Relaxed crystal structures

FePd6 (R-3m), relaxed in r2SCAN:
{"group": "R-3m", "cell": {"a": 4.382, "c": 18.717}, "sites": [["Fe", "3a", 0, 0, 0], ["Pd", "6c", 0, 0, 0.1392], ["Pd", "6c", 0, 0, 0.2883], ["Pd", "6c", 0, 0, 0.4298]]}
